Relaxed surfaces of Ag2ZnSiSe3S (Cm)

Miller indices refer to the conventional cell with roughly a = 7.8 Å, b = 7.9 Å, c = 7.0 Å, beta = 123.7°. A slab's termination, or an adsorbate's site, needn't be the most stable one. Unless it was free, the lattice is the bulk crystal's, which may come from another functional.

A (001) slab (8 Ag, 4 S, 12 Se, 4 Si and 4 Zn atoms), relaxed in r2SCAN+rVV10 with the first 10 atoms held:
32
Lattice="5.4124 0 0 -0.082 5.4118 0 0 0 38.8682" pbc="T T F"
Si 1.289 1.309 16.458
Zn 3.996 4.057 16.463
S 0.074 0.075 17.698
Se 2.559 2.598 17.838
Ag 4.142 1.255 19.434
Ag 1.192 4.16 19.434
Se 5.291 2.784 21.222
Se 2.704 5.333 21.222
Zn 1.348 1.369 22.581
Si 3.971 4.032 22.575
Ag 4.017 1.324 8.119
Se 0.073 3.064 8.855
Se 2.441 5.016 8.85
Zn 1.293 1.33 10.196
Si 3.95 4.022 10.277
S 2.772 2.69 11.476
Se 5.169 5.366 11.679
Ag 1.403 3.915 13.168
Ag 3.872 1.507 13.376
Se 2.585 0.026 15.081
Se 0.056 2.656 15.084
S 2.783 2.759 23.824
Se 5.213 5.358 23.981
Ag 1.422 3.962 25.504
Ag 3.93 1.498 25.694
Se 2.573 0.05 27.409
Se 0.072 2.74 27.411
Si 1.287 1.364 28.774
Zn 3.996 4.113 28.845
S 5.276 0.391 30.063
Se 2.8 2.363 30.228
Ag 1.251 4.139 30.717
